Relaxed surfaces of GeTeZr2Ir2 (P-4m2)

Miller indices refer to the conventional cell with roughly a = 4.4 Å, c = 6.2 Å. A slab's termination, or an adsorbate's site, needn't be the most stable one. Unless it was free, the lattice is the bulk crystal's, which may come from another functional.

A (101) slab (4 Ge, 8 Ir, 4 Te and 8 Zr atoms), relaxed in PBEsol with the first 12 atoms held:
24
Lattice="4.3922 0 0 0 7.5852 0 0 0 27.5332" pbc="T T F"
Te 2.196 1.249 11.081
Ge 0 5.042 11.081
Ir 0 2.517 11.981
Ir 2.196 6.295 11.971
Zr 2.196 3.77 12.871
Zr 0 7.563 12.871
Ge 0 2.499 14.662
Te 2.196 6.291 14.662
Ir 2.196 3.752 15.552
Ir 0 7.559 15.562
Zr 2.196 1.227 16.452
Zr 0 5.02 16.452
Te 2.196 3.728 7.416
Ge 0 7.578 7.966
Ir 0 5.068 8.416
Ir 2.196 1.166 8.466
Zr 0 2.578 9.253
Zr 2.196 6.22 9.294
Ge 0 7.547 18.246
Te 2.196 3.744 18.282
Ir 2.196 1.196 19.145
Ir 0 5.03 19.128
Zr 2.196 6.333 19.93
Zr 0 2.403 19.984

A (100) slab (8 Ge, 16 Ir, 8 Te and 16 Zr atoms), relaxed in PBEsol:
48
Lattice="4.3922 0 0 0 12.3683 0 0 0 32.5688" pbc="T T F"
Te 2.196 3.061 7.403
Zr 2.196 6.205 7.672
Ir 0 4.772 7.761
Zr 0 3.098 9.634
Zr 0 9.244 9.597
Ir 2.196 7.74 9.708
Ir 2.196 1.482 9.793
Ge 0 6.261 9.774
Ge 0 0.214 9.947
Ir 0 10.782 11.83
Te 2.196 3.077 11.892
Ir 0 4.641 11.915
Zr 2.196 6.163 11.913
Te 2.196 9.264 11.87
Zr 2.196 12.321 11.923
Ir 2.196 1.511 14.099
Zr 0 3.065 14.088
Ge 0 6.17 14.095
Ir 2.196 7.705 14.091
Zr 0 9.26 14.072
Ge 0 12.344 14.103
Te 2.196 3.073 16.287
Ir 0 4.624 16.291
Zr 2.196 6.162 16.279
Te 2.196 9.258 16.282
Ir 0 10.809 16.278
Zr 2.196 12.346 16.289
Ir 2.196 1.521 18.478
Zr 0 3.076 18.497
Ge 0 6.16 18.465
Ir 2.196 7.695 18.47
Zr 0 9.249 18.481
Ge 0 12.354 18.474
Zr 2.196 6.137 20.646
Te 2.196 3.08 20.699
Ir 0 4.598 20.739
Te 2.196 9.262 20.677
Ir 0 10.825 20.654
Zr 2.196 12.347 20.656
Ge 0 6.398 22.622
Ge 0 0.077 22.795
Ir 2.196 7.667 22.776
Ir 2.196 1.555 22.861
Zr 0 9.282 22.935
Zr 0 3.06 22.972
Ir 0 10.956 24.808
Zr 2.196 0.021 24.896
Te 2.196 9.246 25.166

A (001) slab (3 Ge, 6 Ir, 3 Te and 6 Zr atoms), relaxed in PBEsol with the first 9 atoms held:
18
Lattice="4.3922 0 0 0 4.3922 0 0 0 31.9974" pbc="T T F"
Zr 0 0 12.129
Te 2.196 2.196 12.129
Ir 2.196 0 13.684
Ge 0 0 15.221
Zr 2.196 2.196 15.221
Ir 0 2.196 16.758
Zr 0 0 18.313
Te 2.196 2.196 18.313
Ir 2.196 0 19.868
Ir 2.196 0 7.764
Ge 0 0 9.036
Zr 2.196 2.196 9.018
Ir 0 2.196 10.596
Ge 0 0 21.356
Zr 2.196 2.196 21.432
Ir 0 2.196 22.875
Zr 0 0 24.301
Te 2.196 2.196 24.744

A (201) slab (5 Ge, 10 Ir, 5 Te and 10 Zr atoms), relaxed in PBEsol with the first 10 atoms held:
30
Lattice="4.3922 0 0 0 13.125 0 0 0 25.3474" pbc="T T F"
Ir 0 3.644 11.125
Zr 2.196 5.093 11.639
Ge 0 11.655 11.639
Ir 2.196 13.104 12.153
Zr 0 1.444 12.674
Te 2.196 8.006 12.674
Ir 0 9.472 13.194
Ge 0 4.358 13.708
Zr 2.196 10.92 13.708
Ir 2.196 5.806 14.223
Ge 0 0.202 7.919
Ir 2.196 1.442 8.246
Te 2.196 9.444 8.44
Zr 0 2.943 8.482
Ir 0 10.984 9.081
Zr 2.196 12.332 9.601
Ge 0 5.965 9.882
Ir 2.196 7.23 10.127
Zr 0 8.798 10.53
Te 2.196 2.211 10.67
Te 2.196 0.758 14.775
Zr 0 7.261 14.779
Ir 0 2.211 15.255
Ge 0 10.259 15.732
Zr 2.196 3.687 15.75
Ir 2.196 11.67 16.29
Zr 0 13.071 16.792
Te 2.196 6.428 17.003
Ir 0 8.155 17.154
Zr 2.196 9.526 17.652

A (112) slab (5 Ge, 10 Ir, 5 Te and 10 Zr atoms), relaxed in PBEsol:
30
Lattice="6.2115 0 0 0 8.7651 0 0 0 23.7777" pbc="T T F"
Te 3.16 2.169 7.321
Zr 0.008 2.232 7.536
Zr 0.016 6.486 7.519
Ir 1.501 4.374 7.695
Ge 2.882 6.545 7.711
Ir 1.527 8.733 7.688
Zr 3.125 0.034 9.678
Ir 4.724 2.191 9.703
Zr 3.146 4.308 9.691
Ge 0.006 4.359 9.734
Ir 4.702 6.528 9.654
Te 6.189 8.74 9.717
Zr 0.044 2.162 11.889
Ge 3.137 2.162 11.889
Ir 1.569 4.343 11.889
Zr 0.016 6.545 11.889
Te 3.123 6.545 11.889
Ir 1.569 8.747 11.888
Ge 0.006 8.731 14.044
Zr 3.146 0.016 14.087
Ir 4.724 2.134 14.074
Zr 3.125 4.29 14.1
Te 6.189 4.349 14.061
Ir 4.702 6.562 14.123
Ir 1.527 4.356 16.09
Ge 2.882 6.544 16.067
Ir 1.501 8.716 16.083
Zr 0.008 2.093 16.242
Zr 0.016 6.604 16.259
Te 3.16 2.155 16.457
